Relaxed point defects in SnMgI4 (P21/m)

Each is one defect in a periodic cell, named by the atoms that it adds and removes. Nearby atoms may have rearranged, and its site needn't be the most stable one. Unless it was free, the lattice is the bulk crystal's, which may come from another functional.

One Sn vacancy (I48Mg12Sn11), relaxed in r2SCAN:
71
Lattice="0.164 0 -14.4758 -0.246 13.0061 21.7137 15.0908 0 14.4347" pbc="T T T"
Sn 2.127 1.094 -7.272
I 4.745 1.084 -5.603
I 0.81 3.224 -5.347
I 3.474 3.215 -1.809
I 7.052 1.084 -1.734
Sn 2.133 5.249 -0.155
Mg 9.37 1.015 -0.033
Mg 5.727 3.099 -0.027
I 8.228 3.247 1.567
I 4.6 5.387 1.627
I 4.686 1.094 1.664
I 11.828 1.271 1.691
I 0.238 3.213 1.73
I 0.662 7.639 1.903
I 14.443 1.058 5.32
I 3.428 3.266 5.423
I 3.434 7.584 5.445
I 6.994 1.084 5.578
I 10.547 3.263 5.57
I 6.988 5.431 5.573
Mg 5.757 3.27 7.177
Sn 13.221 3.275 7.223
Mg 9.366 5.46 7.237
Mg 5.745 7.636 7.192
Sn 1.983 9.945 7.246
Mg 9.36 1.09 7.251
Sn 1.941 5.487 7.254
I 8.147 3.265 8.87
I 4.593 5.432 8.882
I 8.15 7.615 8.87
I 4.577 9.769 8.936
I 11.688 1.071 9.011
I 11.702 5.467 9
I 0.58 11.918 9.101
I 0.548 7.491 9.209
I 14.183 5.229 12.548
I 14.245 1.272 12.598
I 3.315 7.546 12.68
I 3.361 11.904 12.666
I 10.537 3.248 12.785
I 6.871 5.396 12.8
I 10.438 7.576 12.827
I 6.894 9.727 12.815
Sn 13.108 3.209 14.391
Mg 5.666 7.555 14.419
Mg 5.667 11.915 14.418
Mg 9.206 5.428 14.457
Sn 13.16 7.636 14.503
Sn 1.836 9.739 14.53
Mg 9.273 9.731 14.489
I 11.674 5.236 16.142
I 8.049 7.546 16.134
I 4.501 9.719 16.122
I 8.056 11.896 16.105
I 11.613 9.675 16.269
I 0.561 11.951 16.391
I 14.313 5.45 19.804
I 14.324 9.889 19.796
I 10.379 7.613 20.043
I 3.191 11.931 19.99
I 10.363 11.942 20.049
I 6.789 9.797 20.092
Sn 13.068 7.623 21.738
Mg 9.198 9.809 21.704
Mg 5.465 12.024 21.736
Sn 13.195 11.925 21.762
I 7.998 11.948 23.366
I 11.559 9.833 23.492
I 14.211 9.688 27.043
I 10.302 11.911 27.291
Sn 12.958 11.944 28.954
